Relaxed crystal structures

LaZn2PN4 (I-42m), relaxed in r2SCAN+rVV10:
{"group": "I-42m", "cell": {"a": 5.228, "c": 6.921}, "sites": [["La", "2a", 0, 0, 0], ["Zn", "4d", 0, 0.5, 0.25], ["P", "2b", 0, 0, 0.5], ["N", "8i", 0.185, 0.185, 0.3646]]}

Li2ZnSnTe4 (I-42m), relaxed in r2SCAN+rVV10:
{"group": "I-42m", "cell": {"a": 6.148, "c": 12.937}, "sites": [["Li", "4d", 0, 0.5, 0.25], ["Zn", "2a", 0, 0, 0], ["Sn", "2b", 0, 0, 0.5], ["Te", "8i", 0.2417, 0.2417, 0.1255]]}

NaZn2GaTe4 (I-42m), relaxed in r2SCAN+rVV10:
{"group": "I-42m", "cell": {"a": 6.411, "c": 11.953}, "sites": [["Na", "2a", 0, 0, 0], ["Zn", "4d", 0, 0.5, 0.25], ["Ga", "2b", 0, 0, 0.5], ["Te", "8i", 0.2296, 0.2296, 0.3671]]}

Li2ZnSiTe4 (I-42m), relaxed in r2SCAN+rVV10:
{"group": "I-42m", "cell": {"a": 5.963, "c": 12.772}, "sites": [["Li", "4d", 0, 0.5, 0.25], ["Zn", "2a", 0, 0, 0], ["Si", "2b", 0, 0, 0.5], ["Te", "8i", 0.2393, 0.2393, 0.381]]}

Li2ZnSiTe4 (I-4), relaxed in r2SCAN+rVV10:
{"group": "I-4", "cell": {"a": 6.333, "c": 11.489}, "sites": [["Li", "2a", 0, 0, 0], ["Li", "2c", 0, 0.5, 0.25], ["Zn", "2b", 0, 0, 0.5], ["Si", "2d", 0, 0.5, 0.75], ["Te", "8g", 0.2269, 0.2631, 0.6258]]}
